Relaxed structures from a DFT study of one H2 molecule in organosilicate glass (SiCOH) with two methyl groups to three Si (modelled as Si27C18O45H54)

They can include metastable forms, forms that only their symmetry keeps from distorting, and reference structures, such as a clean host or a free molecule. Many lattices were held, and may come from another functional. Learned potentials proposed many of the starting structures, and made any amorphous part.

A cell of the film with one added H2 (18 C, 56 H, 45 O and 27 Si atoms), relaxed in r2SCAN+rVV10:
146
Lattice="12.0142 -0.9735 0.2358 -0.9962 12.2226 0.3549 0.2379 0.334 12.0871" pbc="T T T"
H 6.136 2.828 0.343
O 0.546 6.11 0.343
H 3.58 1.642 0.575
Si 2.035 5.522 0.578
H 7.815 2.566 0.845
O 4.132 8.77 0.95
H 10.01 9.711 1.414
Si 11.225 5.447 1.451
H 9.234 11.288 1.608
O 7.958 6.017 1.81
H -0.407 8.749 1.976
C 9.765 10.495 2.138
O 10.77 4.095 2.236
O 2.311 5.382 2.159
H 11.408 1.04 2.397
O 5.779 7.342 2.427
C -0.536 7.767 2.442
Si 4.643 8.491 2.445
H 10.699 10.922 2.514
H 9.684 1.362 2.578
Si 7.285 7.003 2.886
H 1.587 9.784 2.945
O 8.131 8.363 3.036
C 10.652 1.424 3.088
H 0.335 7.569 3.076
O 5.225 9.87 3.057
H 10.609 6.847 3.343
H 3.369 2.761 3.369
H 7.365 3.676 3.382
O 3.431 7.981 3.382
H 0.687 11.227 3.442
Si 8.754 9.789 3.503
Si 11.023 3.164 3.552
H 7.637 1.953 3.71
Si 2.075 4.844 3.675
C 1.492 10.544 3.725
H 2.427 11.116 3.742
O 0.556 4.295 3.8
H 5.766 0.315 3.899
H 10.616 0.768 3.963
H 4.347 4.11 3.969
O 7.522 10.767 3.953
H 1.084 2.019 4.101
C 3.377 3.607 4.062
C 7.388 2.916 4.169
O 7.263 6.197 4.28
Si 5.989 10.416 4.392
H 0.615 0.364 4.519
H 6.381 2.831 4.591
C 6.085 -0.352 4.705
O 2.228 6.097 4.71
H 2.263 0.918 4.844
C 1.215 1.226 4.834
O 10.072 3.654 4.773
O 9.681 9.534 4.815
Si 3.087 7.446 4.874
H 3.288 3.229 5.084
H 6.695 0.226 5.405
O -0.299 9.049 5.403
Si 1.164 9.758 5.361
Si 8.624 3.356 5.463
O 6.055 9.212 5.495
H 4.193 11.531 5.595
O 9.331 7.045 5.694
O 4.436 7.162 5.73
O 2.251 8.581 5.653
Si 7.937 6.234 5.752
Si 10.159 8.419 5.882
O 8.185 4.726 6.246
Si 0.628 1.707 6.507
Si 5.628 7.991 6.462
H 7.825 11.244 6.514
O 8.719 2.172 6.56
O 1.27 10.846 6.552
O 11.043 0.976 6.684
O 6.887 6.998 6.717
H 5.005 4.855 6.753
O 1.352 3.061 7.066
H 5.724 3.308 7.221
Si 9.559 1.02 7.348
H 1.21 6.183 7.291
O 9.954 9.019 7.362
O 0.947 0.489 7.544
H 4.001 3.601 7.493
C 4.99 4.067 7.511
C 7.754 11.604 7.546
H 2.864 5.753 7.729
H 6.701 11.62 7.843
O 5.181 8.515 7.923
H 3.971 0.288 8.016
Si 0.865 11.374 8.043
C 1.825 5.715 8.067
H 8.279 10.874 8.168
H 11.129 6.341 8.276
Si 1.226 4.007 8.393
O -0.028 10.242 8.802
O 9.664 1.416 8.923
Si 10.494 8.632 8.861
C 2.421 11.753 8.938
H 1.737 6.321 8.977
H 9.527 6.384 9.013
H 3.061 10.871 9.044
H 6.582 1.469 9.076
O 11.683 3.118 9.073
C 10.537 6.808 9.072
H 6.154 0.865 9.161
Si 5.44 4.683 9.195
O 5.362 6.301 9.335
Si 5.558 7.894 9.386
O 6.941 4.152 9.517
O 2.067 3.27 9.584
O 7.082 8.28 9.749
Si 10.441 2.473 9.89
O 9.486 9.37 9.9
H 2.216 12.165 9.928
H 10.97 6.502 10.029
O 9.428 3.684 10.257
O 4.466 4.078 10.349
O 4.564 8.582 10.457
H 7.109 11.288 10.537
H 1.491 9.097 10.606
Si 8.12 9.069 10.726
Si 3.07 3.431 10.85
Si 7.949 4.07 10.782
H 4.073 1.196 11.1
H 11.622 0.745 11.181
C 11.013 1.624 11.42
O 8.004 5.578 11.388
C 7.401 10.632 11.364
C 2.029 9.389 11.512
H 2.225 10.463 11.461
C 3.375 1.812 11.674
H 7.323 1.86 11.691
Si 3.595 8.463 11.75
H 2.446 1.249 11.812
O 2.389 4.423 11.947
H 10.157 1.296 12.019
H 11.612 2.306 12.034
O 3.344 6.88 12.028
O 8.517 8.087 11.969
H 6.517 10.438 11.981
H 8.135 11.173 11.969
C 7.371 2.886 12.073
O 10.345 6.2 12.437
Si 8.771 6.553 12.396
H 1.366 9.213 12.366

A cell of the film with one added H2 (18 C, 56 H, 45 O and 27 Si atoms), relaxed in r2SCAN+rVV10:
146
Lattice="12.0142 -0.9735 0.2358 -0.9962 12.2226 0.3549 0.2379 0.334 12.0871" pbc="T T T"
O 0.545 6.097 0.315
H 3.554 1.652 0.595
Si 2.037 5.526 0.582
H 7.736 2.366 0.724
O 4.124 8.809 0.961
H 5.19 4.848 1.18
Si 11.227 5.426 1.433
H 9.999 9.738 1.422
H 5.088 4.197 1.527
H 9.225 11.316 1.623
O 7.988 6.022 1.859
H -0.44 8.747 1.928
C 9.758 10.521 2.149
O 10.804 4.079 2.24
O 2.266 5.377 2.169
H 11.403 1.037 2.427
O 5.797 7.372 2.395
C -0.546 7.767 2.405
Si 4.648 8.51 2.447
H 10.695 10.945 2.521
H 9.681 1.367 2.602
Si 7.288 7.026 2.899
H 1.586 9.788 2.95
H 0.337 7.591 3.029
O 8.136 8.385 3.048
C 10.647 1.425 3.115
O 5.223 9.883 3.08
H 10.607 6.837 3.316
H 3.385 2.778 3.37
H 7.355 3.695 3.384
O 3.445 7.974 3.381
H 0.676 11.226 3.439
Si 8.755 9.811 3.518
Si 11.027 3.165 3.571
H 7.638 1.972 3.705
Si 2.066 4.845 3.691
C 1.485 10.55 3.727
H 2.416 11.127 3.746
O 0.553 4.288 3.844
H 5.767 0.33 3.915
H 10.606 0.769 3.991
H 4.343 4.127 4.005
O 7.52 10.782 3.976
H 1.091 2.014 4.099
C 3.376 3.615 4.074
C 7.382 2.931 4.168
O 7.225 6.239 4.301
Si 5.987 10.431 4.413
H 0.615 0.363 4.527
H 6.376 2.839 4.589
C 6.083 -0.337 4.723
O 2.228 6.104 4.716
H 2.265 0.913 4.85
C 1.217 1.224 4.837
O 10.062 3.68 4.771
O 9.689 9.552 4.824
Si 3.09 7.452 4.875
H 3.273 3.223 5.089
H 6.692 0.241 5.424
O -0.302 9.047 5.404
Si 1.16 9.762 5.363
Si 8.618 3.375 5.463
O 6.052 9.229 5.519
O 2.253 8.59 5.646
H 4.189 11.548 5.611
O 9.317 7.062 5.693
O 4.437 7.171 5.736
Si 7.922 6.255 5.764
Si 10.157 8.428 5.887
O 8.172 4.743 6.244
Si 0.633 1.716 6.508
Si 5.62 8.003 6.478
O 8.725 2.191 6.559
O 1.262 10.845 6.559
H 7.8 11.26 6.557
O 11.047 0.989 6.688
H 5.006 4.866 6.733
O 6.881 7.013 6.744
O 1.365 3.068 7.063
H 5.73 3.322 7.199
H 1.242 6.199 7.292
Si 9.567 1.048 7.358
O 9.956 9.024 7.369
O 0.949 0.499 7.548
H 4.005 3.608 7.469
C 4.993 4.078 7.49
C 7.749 11.634 7.584
H 2.898 5.761 7.718
O 5.16 8.521 7.936
H 6.7 11.661 7.896
H 3.98 0.288 8.036
Si 0.863 11.38 8.05
C 1.861 5.724 8.06
H 8.278 10.908 8.209
H 11.152 6.344 8.272
Si 1.25 4.021 8.387
O -0.035 10.256 8.815
O 9.681 1.457 8.928
Si 10.495 8.629 8.867
C 2.418 11.754 8.949
H 1.78 6.326 8.975
H 9.548 6.372 9.004
O 11.707 3.154 9.061
C 10.555 6.805 9.067
H 3.052 10.868 9.061
Si 5.442 4.688 9.176
O 5.311 6.3 9.343
Si 5.534 7.89 9.396
O 6.961 4.201 9.472
O 2.08 3.277 9.582
O 7.067 8.251 9.753
Si 10.462 2.523 9.883
O 9.473 9.344 9.909
H 2.205 12.164 9.938
H 10.986 6.499 10.025
O 9.451 3.742 10.23
O 4.497 4.034 10.33
O 4.555 8.59 10.473
H 1.479 9.091 10.62
H 7.109 11.246 10.575
Si 7.946 4.034 10.748
Si 8.111 9.024 10.735
Si 3.087 3.429 10.846
H 4.052 1.175 11.136
H 11.661 0.82 11.188
H 7.484 1.713 11.42
C 11.034 1.688 11.422
C 7.398 10.581 11.396
O 7.941 5.482 11.489
C 2.016 9.395 11.524
H 2.205 10.47 11.462
C 3.36 1.814 11.69
H 2.419 1.27 11.827
Si 3.588 8.483 11.769
C 7.382 2.698 11.889
O 2.427 4.44 11.937
H 10.18 1.343 12.015
H 11.617 2.381 12.04
O 8.508 8.018 11.955
H 6.512 10.385 12.008
H 8.133 11.112 12.006
O 3.351 6.902 12.071
H 6.332 2.836 12.161
O 10.328 6.135 12.424
Si 8.755 6.495 12.421
H 1.356 9.223 12.38

A cell of the film with one added H2 (18 C, 56 H, 45 O and 27 Si atoms), relaxed in r2SCAN+rVV10:
146
Lattice="12.0142 -0.9735 0.2358 -0.9962 12.2226 0.3549 0.2379 0.334 12.0871" pbc="T T T"
H 6.148 2.807 0.325
O 0.551 6.096 0.341
H 3.651 1.647 0.55
Si 2.042 5.515 0.578
H 7.827 2.51 0.805
O 4.116 8.771 0.949
Si 11.228 5.443 1.445
H 9.926 9.722 1.386
H 9.219 11.326 1.613
O 7.972 6.035 1.813
H -0.426 8.758 1.939
C 9.73 10.507 2.123
O 10.776 4.101 2.247
O 2.319 5.381 2.16
H 11.4 1.038 2.415
O 5.775 7.342 2.41
C -0.535 7.78 2.418
Si 4.636 8.489 2.44
H 10.69 10.891 2.479
H 9.678 1.372 2.591
Si 7.279 7.013 2.883
H 1.585 9.787 2.925
H 0.348 7.601 3.041
O 8.108 8.383 3.045
C 10.645 1.43 3.103
O 5.214 9.87 3.051
H 10.619 6.855 3.33
H 3.369 2.749 3.362
H 7.381 3.657 3.405
O 3.43 7.974 3.382
H 0.694 11.235 3.425
Si 8.73 9.813 3.5
Si 11.029 3.169 3.561
Si 2.084 4.837 3.673
C 1.497 10.548 3.705
H 2.434 11.115 3.72
H 7.66 1.939 3.757
O 0.565 4.289 3.799
H 5.745 0.33 3.886
H 10.603 0.777 3.98
H 4.356 4.095 3.958
O 7.498 10.79 3.954
H 1.077 2.021 4.109
C 3.384 3.596 4.055
C 7.408 2.907 4.202
O 7.249 6.203 4.274
Si 5.966 10.429 4.386
H 0.608 0.364 4.521
H 6.402 2.826 4.627
C 6.049 -0.344 4.692
O 2.238 6.086 4.713
H 2.258 0.915 4.84
C 1.21 1.223 4.838
O 10.089 3.669 4.788
O 9.668 9.564 4.804
Si 3.084 7.443 4.873
H 3.297 3.219 5.077
Si 1.165 9.767 5.343
H 6.647 0.227 5.407
O -0.308 9.08 5.388
Si 8.645 3.374 5.488
O 6.039 9.232 5.496
O 2.234 8.575 5.639
H 4.148 11.536 5.564
Si 7.935 6.253 5.742
O 9.326 7.067 5.662
O 4.432 7.174 5.737
Si 10.148 8.442 5.862
O 8.195 4.752 6.248
Si 0.635 1.698 6.516
Si 5.624 8.007 6.462
O 1.293 10.856 6.532
H 7.757 11.295 6.535
O 8.755 2.212 6.606
O 11.047 0.952 6.707
H 4.988 4.861 6.747
O 6.89 7.021 6.709
O 1.353 3.057 7.07
H 5.74 3.327 7.206
H 1.22 6.183 7.291
O 9.933 9.03 7.346
Si 9.57 1.034 7.381
H 4.013 3.587 7.492
C 4.994 4.072 7.505
O 0.971 0.481 7.55
C 7.717 11.642 7.573
H 2.877 5.752 7.716
O 5.185 8.529 7.926
H 6.669 11.682 7.889
Si 0.883 11.36 8.03
H 3.996 0.257 8.063
C 1.84 5.714 8.061
H 11.089 6.327 8.239
H 8.233 10.888 8.175
Si 1.239 4.009 8.394
Si 10.488 8.625 8.834
O -0.024 10.216 8.756
O 9.695 1.413 8.959
H 1.759 6.321 8.972
H 9.498 6.386 8.998
C 10.512 6.801 9.042
C 2.429 11.711 8.953
O 11.698 3.132 9.082
H 3.061 10.823 9.051
Si 5.446 4.69 9.187
O 5.37 6.307 9.324
Si 5.567 7.899 9.384
O 6.946 4.16 9.505
O 2.083 3.27 9.583
O 7.093 8.284 9.745
Si 10.458 2.497 9.909
O 9.499 9.373 9.887
H 2.203 12.098 9.948
H 10.956 6.492 9.994
O 9.437 3.71 10.244
O 4.476 4.087 10.346
O 4.577 8.581 10.463
H 7.084 11.267 10.54
H 1.503 9.095 10.574
Si 8.136 9.068 10.719
Si 3.084 3.432 10.848
Si 7.952 4.072 10.77
H -0.507 11.631 10.979
H 4.063 1.18 11.073
H 11.668 0.829 11.256
O 7.99 5.572 11.401
C 7.421 10.631 11.364
C 11.025 1.691 11.463
C 2.025 9.37 11.495
H 2.212 10.447 11.469
H 7.312 1.847 11.631
H -0.1 11.771 11.587
C 3.402 1.816 11.67
Si 3.594 8.456 11.744
H 2.47 1.272 11.855
H 8.172 11.194 11.926
C 7.377 2.862 12.039
O 2.401 4.415 11.952
O 3.349 6.872 12.023
O 8.54 8.082 11.955
H 6.567 10.435 12.021
H 10.168 1.347 12.051
H 11.589 2.404 12.075
H 1.348 9.174 12.332
O 10.347 6.178 12.427
Si 8.777 6.549 12.393

A cell of the film with one added H2 (18 C, 56 H, 45 O and 27 Si atoms), relaxed in r2SCAN+rVV10:
146
Lattice="12.0142 -0.9735 0.2358 -0.9962 12.2226 0.3549 0.2379 0.334 12.0871" pbc="T T T"
H 6.146 2.772 0.283
O 0.552 6.137 0.346
H 1.137 8.894 0.317
H 3.478 1.647 0.587
Si 2.036 5.538 0.573
H 7.824 2.5 0.782
H 5.641 0.237 1
O 4.148 8.787 0.959
Si 11.22 5.444 1.448
H 10.005 9.71 1.413
H 9.232 11.288 1.607
H 4.657 11.774 1.646
O 7.965 6.017 1.817
H -0.444 8.741 2.011
C 9.763 10.495 2.137
O 10.785 4.075 2.214
O 2.31 5.366 2.152
H 11.409 1.025 2.394
O 5.777 7.327 2.431
C -0.568 7.75 2.46
Si 4.644 8.478 2.454
H 10.699 10.921 2.51
H 9.686 1.348 2.575
Si 7.286 7 2.891
O 8.124 8.367 3.035
H 1.576 9.771 2.95
C 10.653 1.412 3.083
H 0.301 7.552 3.098
O 5.224 9.845 3.093
H 3.366 2.741 3.353
H 7.355 3.676 3.375
H 10.573 6.81 3.356
O 3.418 7.965 3.371
H 0.678 11.216 3.446
Si 11.028 3.154 3.538
Si 8.753 9.789 3.503
H 7.631 1.952 3.696
Si 2.079 4.828 3.668
C 1.483 10.533 3.728
H 2.418 11.104 3.742
O 0.558 4.283 3.795
H 5.765 0.298 3.916
H 4.35 4.089 3.947
H 10.619 0.759 3.961
C 3.379 3.588 4.046
O 7.522 10.769 3.957
H 1.078 1.999 4.088
C 7.385 2.913 4.159
O 7.267 6.199 4.286
Si 5.997 10.408 4.414
H 0.611 0.348 4.525
H 6.381 2.826 4.588
O 2.238 6.077 4.708
H 2.261 0.905 4.834
C 1.213 1.213 4.828
O 10.072 3.656 4.751
O 9.682 9.53 4.812
Si 3.084 7.435 4.868
H 3.296 3.21 5.068
C 5.091 11.859 5.08
H 6.695 0.219 5.423
Si 8.629 3.353 5.448
O -0.305 9.044 5.415
Si 1.16 9.748 5.366
O 6.085 9.209 5.521
O 2.242 8.565 5.648
H 4.197 11.517 5.616
O 9.322 7.05 5.714
O 4.441 7.169 5.717
Si 7.936 6.228 5.761
Si 10.154 8.423 5.89
O 8.192 4.718 6.241
Si 0.638 1.707 6.501
O 8.733 2.164 6.538
Si 5.63 7.983 6.47
O 1.276 10.834 6.559
H 7.795 11.235 6.553
O 11.048 0.953 6.692
O 6.876 6.975 6.731
H 4.975 4.879 6.753
O 1.35 3.077 7.038
H 5.725 3.342 7.202
Si 9.563 1.022 7.35
H 1.214 6.207 7.26
O 9.952 9.039 7.364
O 0.984 0.505 7.547
H 3.998 3.603 7.491
C 4.98 4.086 7.505
C 7.739 11.613 7.578
H 2.868 5.778 7.704
O 5.171 8.505 7.927
H 6.688 11.646 7.884
H 4.013 0.249 8.038
C 1.827 5.737 8.036
Si 0.88 11.375 8.049
H 8.26 10.887 8.209
H 11.14 6.36 8.279
Si 1.229 4.029 8.361
O -0.035 10.262 8.811
O 9.665 1.443 8.918
H 1.733 6.339 8.948
Si 10.49 8.648 8.864
O 11.687 3.143 9.044
H 9.531 6.394 9.003
C 2.438 11.725 8.95
C 10.539 6.824 9.07
H 3.058 10.829 9.062
Si 5.434 4.689 9.192
O 5.333 6.304 9.358
Si 5.545 7.896 9.396
O 6.945 4.177 9.494
O 2.071 3.296 9.553
O 7.072 8.275 9.757
Si 10.448 2.507 9.872
O 9.473 9.378 9.901
H 2.232 12.138 9.94
H 10.965 6.519 10.031
O 9.442 3.726 10.231
O 4.477 4.05 10.345
O 4.555 8.601 10.461
H 1.484 9.136 10.641
H 7.088 11.282 10.558
Si 8.111 9.066 10.731
Si 3.058 3.443 10.832
Si 7.955 4.082 10.756
H 4.019 1.191 11.126
H 11.647 0.797 11.169
C 11.022 1.665 11.406
O 7.99 5.574 11.398
C 7.388 10.623 11.379
C 2.03 9.414 11.546
H 2.228 10.489 11.509
H 7.348 1.845 11.582
C 3.31 1.822 11.669
H 2.368 1.273 11.773
Si 3.597 8.485 11.763
O 2.384 4.454 11.915
H 10.166 1.32 11.995
H 11.605 2.354 12.028
C 7.385 2.854 12.007
O 3.351 6.902 12.044
O 8.519 8.083 11.969
H 6.508 10.423 11.999
H 8.122 11.165 11.983
O 10.342 6.191 12.432
Si 8.769 6.549 12.398

A cell of the film with one added H2 (18 C, 56 H, 45 O and 27 Si atoms), relaxed in r2SCAN+rVV10:
146
Lattice="12.0142 -0.9735 0.2358 -0.9962 12.2226 0.3549 0.2379 0.334 12.0871" pbc="T T T"
O 10.188 5.999 0.446
H 1.203 8.942 0.402
H 3.315 1.832 0.644
H 6.366 3.002 0.668
Si 2.068 5.581 0.663
O 0.659 6.36 0.734
O 4.216 8.789 0.946
H 8.085 2.693 0.958
H 10.032 9.685 1.425
Si 11.204 5.542 1.632
H 9.273 11.27 1.621
O 7.941 6.008 1.765
O 2.546 5.162 2.146
O 10.735 4.101 2.234
C 9.79 10.469 2.151
H 11.418 1.034 2.293
H -0.518 8.766 2.361
H 9.696 1.359 2.488
O 5.779 7.307 2.476
Si 4.662 8.473 2.455
H 10.725 10.884 2.537
Si 7.301 6.976 2.88
C 10.665 1.402 2.997
C 11.267 6.79 2.97
O 8.137 8.344 3.016
H 1.558 9.713 2.986
O 5.232 9.839 3.099
H 7.44 3.672 3.332
O 3.409 7.962 3.34
Si 11.048 3.126 3.508
H 10.312 6.831 3.5
H 0.012 7.491 3.476
Si 8.767 9.76 3.505
H 0.651 11.158 3.463
H 7.678 1.941 3.644
H 3.423 2.629 3.564
O 0.6 4.25 3.69
Si 2.146 4.74 3.667
H 2.395 11.066 3.744
C 1.464 10.488 3.75
H 5.766 0.25 3.904
H 10.627 0.719 3.851
O 7.537 10.735 3.965
H 1.029 1.92 4.051
C 7.444 2.904 4.111
C 3.376 3.498 4.226
H 4.357 3.988 4.207
O 7.345 6.16 4.266
Si 6.011 10.379 4.425
H 0.538 0.272 4.473
H 6.433 2.832 4.524
O 2.246 6.042 4.648
H 2.196 0.806 4.79
C 1.151 1.124 4.785
O 10.141 3.574 4.78
Si 3.082 7.403 4.829
O 9.692 9.492 4.813
C 5.109 11.837 5.083
H 3.183 3.161 5.247
H 6.717 0.223 5.397
Si 8.669 3.303 5.43
Si 1.173 9.719 5.402
O -0.304 9.05 5.513
O 6.095 9.161 5.516
O 2.233 8.507 5.634
H 4.224 11.505 5.641
O 4.438 7.133 5.681
Si 7.959 6.186 5.765
O 9.325 7.041 5.788
Si 10.148 8.423 5.933
O 8.239 4.671 6.226
Si 0.591 1.619 6.462
O 8.712 2.096 6.505
Si 5.627 7.929 6.452
H 7.764 11.124 6.468
O 1.36 10.795 6.596
O 10.999 0.841 6.674
O 6.857 6.9 6.71
H 4.68 4.932 6.929
O 1.32 2.99 6.974
H 1.038 6.111 7.104
H 5.869 3.649 7.165
Si 9.499 0.91 7.297
O 9.921 9.085 7.385
O 0.966 0.439 7.52
C 7.665 11.512 7.484
H 4.175 3.383 7.616
C 4.982 4.123 7.599
H 2.692 5.732 7.591
H 6.605 11.552 7.753
C 1.646 5.683 7.908
O 5.169 8.441 7.914
H 3.986 0.275 8.105
H 8.16 10.791 8.141
Si 0.896 11.341 8.066
Si 1.112 3.962 8.272
H 11.049 6.368 8.332
H 1.527 6.313 8.797
O -0.026 10.222 8.81
O 9.544 1.275 8.883
O 11.548 2.958 8.876
Si 10.465 8.686 8.88
H 9.426 6.465 9.03
C 2.415 11.745 9.012
C 10.444 6.865 9.1
H 3.054 10.868 9.156
Si 5.391 4.697 9.308
O 5.434 6.313 9.448
Si 5.568 7.911 9.406
O 1.952 3.324 9.52
O 6.829 4.069 9.714
O 7.079 8.367 9.748
Si 10.36 2.35 9.794
O 9.485 9.455 9.924
H 2.165 12.166 9.988
H 10.851 6.581 10.075
O 9.369 3.572 10.179
O 4.308 4.163 10.397
O 4.545 8.607 10.446
H 7.181 11.381 10.611
H 1.468 9.115 10.727
Si 8.119 9.129 10.746
Si 2.881 3.542 10.832
Si 7.981 4.055 10.848
H 11.551 4.747 10.752
H 0.178 5.474 10.796
H 11.569 0.624 11.057
H 3.81 1.292 11.218
C 10.991 1.52 11.312
O 8.179 5.599 11.323
C 7.396 10.674 11.42
H 2.265 10.492 11.504
C 2.057 9.423 11.596
C 3.122 1.96 11.744
O 2.14 4.601 11.831
Si 3.625 8.488 11.776
H 10.153 1.216 11.948
H 2.174 1.433 11.893
H 11.627 2.197 11.893
H 7.393 1.947 11.985
O 8.526 8.117 11.961
H 6.469 10.473 11.966
O 3.39 6.908 12.086
H 8.1 11.159 12.101
C 7.532 2.991 12.286
Si 8.834 6.595 12.39

A cell of the film with one added H2 (18 C, 56 H, 45 O and 27 Si atoms), relaxed in r2SCAN+rVV10:
146
Lattice="12.0142 -0.9735 0.2358 -0.9962 12.2226 0.3549 0.2379 0.334 12.0871" pbc="T T T"
O 0.568 6.051 0.257
H 1.139 8.898 0.427
H 3.586 1.564 0.451
Si 2.079 5.565 0.591
O 4.185 8.832 0.952
H 10.027 9.756 1.343
H 8.93 3.011 1.434
Si 11.25 5.328 1.398
H 8.208 2.843 1.494
H 9.369 11.371 1.636
H -0.644 8.704 1.786
O 8.032 5.981 1.912
C 9.854 10.516 2.112
O 2.244 5.489 2.192
O 10.955 3.993 2.276
O 5.856 7.386 2.385
Si 4.713 8.53 2.438
C 11.427 6.767 2.537
H 10.826 10.855 2.482
H 11.53 0.987 2.568
H 9.803 1.272 2.792
H 0.368 7.693 2.837
Si 7.341 7.033 2.909
H 1.575 9.832 2.948
O 8.205 8.389 3.014
O 5.299 9.903 3.057
H 3.418 2.837 3.244
C 10.783 1.376 3.267
H 10.635 6.738 3.292
O 3.511 8.013 3.386
Si 8.833 9.817 3.477
H 0.737 11.299 3.476
H 7.269 3.728 3.566
Si 11.13 3.141 3.652
Si 2.136 4.898 3.702
C 1.522 10.586 3.739
H 2.476 11.123 3.744
H 7.66 2.012 3.779
H 4.438 4.173 3.805
H 5.857 0.361 3.894
O 0.644 4.313 3.945
O 7.605 10.809 3.911
C 3.476 3.666 3.956
H 10.791 0.751 4.165
H 1.24 2.06 4.197
C 7.396 2.933 4.307
O 7.25 6.288 4.335
Si 6.081 10.459 4.375
H 0.778 0.398 4.592
C 6.169 -0.318 4.694
O 2.339 6.13 4.75
H 6.434 2.775 4.805
O 10.115 3.701 4.791
O 9.75 9.569 4.796
C 1.359 1.263 4.928
Si 3.167 7.5 4.886
H 2.41 0.967 4.964
H 3.466 3.258 4.97
H 6.767 0.25 5.411
O -0.258 9.04 5.371
Si 1.192 9.779 5.364
Si 8.691 3.404 5.529
O 6.177 9.265 5.487
O 2.306 8.629 5.647
H 4.273 11.552 5.567
O 9.36 7.09 5.688
Si 7.963 6.292 5.791
O 4.514 7.253 5.752
Si 10.209 8.448 5.865
O 8.235 4.787 6.278
Si 5.704 8.083 6.479
Si 0.728 1.736 6.587
O 8.849 2.243 6.645
H 5.14 4.872 6.605
O 1.24 10.842 6.58
H 7.855 11.292 6.55
O 11.133 0.946 6.743
O 6.936 7.065 6.781
O 1.39 3.127 7.125
H 5.563 3.272 7.23
H 1.165 6.247 7.181
H 3.893 3.848 7.328
O 10.014 9.053 7.346
Si 9.649 1.04 7.402
C 4.939 4.156 7.407
O 1.086 0.541 7.641
C 7.79 11.653 7.581
H 2.818 5.906 7.694
O 5.232 8.675 7.909
H 6.736 11.698 7.875
C 1.771 5.843 7.998
H 4.1 0.102 8.056
Si 0.903 11.357 8.092
H 11.201 6.342 8.23
H 8.288 10.906 8.208
Si 1.21 4.139 8.395
H 9.576 6.348 8.911
H 1.63 6.487 8.875
Si 10.502 8.616 8.85
O -0.048 10.272 8.855
O 9.763 1.4 8.986
O 11.656 3.24 9.039
C 10.577 6.788 9.011
H 3.073 10.663 9.029
C 2.501 11.593 8.962
Si 5.374 4.826 9.07
O 5.084 6.418 9.226
O 6.948 4.53 9.327
Si 5.46 7.976 9.369
O 2.03 3.48 9.639
O 6.999 8.178 9.805
Si 10.442 2.58 9.885
O 9.428 9.265 9.883
H 10.978 6.47 9.979
H 2.345 11.982 9.97
O 9.343 3.748 10.118
O 4.528 4.079 10.247
O 4.482 8.7 10.434
H 6.573 1.902 10.491
Si 7.818 4.006 10.592
H 1.43 9.203 10.746
H 7.21 11.154 10.75
Si 3.128 3.502 10.828
Si 8.111 8.889 10.758
H 4.031 1.212 10.926
H 11.741 1.048 11.284
C 7.058 2.471 11.293
C 3.37 1.823 11.545
C 11.04 1.867 11.475
C 7.451 10.42 11.527
C 1.999 9.462 11.643
H 2.174 10.541 11.639
H 2.414 1.3 11.651
O 7.832 5.236 11.661
H 7.794 1.816 11.766
Si 3.584 8.55 11.78
O 8.556 7.798 11.879
H 6.291 2.716 12.033
O 2.595 4.456 12.033
H 10.208 1.471 12.067
H 11.551 2.625 12.079
O 3.359 6.965 12.062
H 6.543 10.226 12.106
H 8.195 10.875 12.186
O 10.291 5.873 12.41
Si 8.734 6.301 12.447
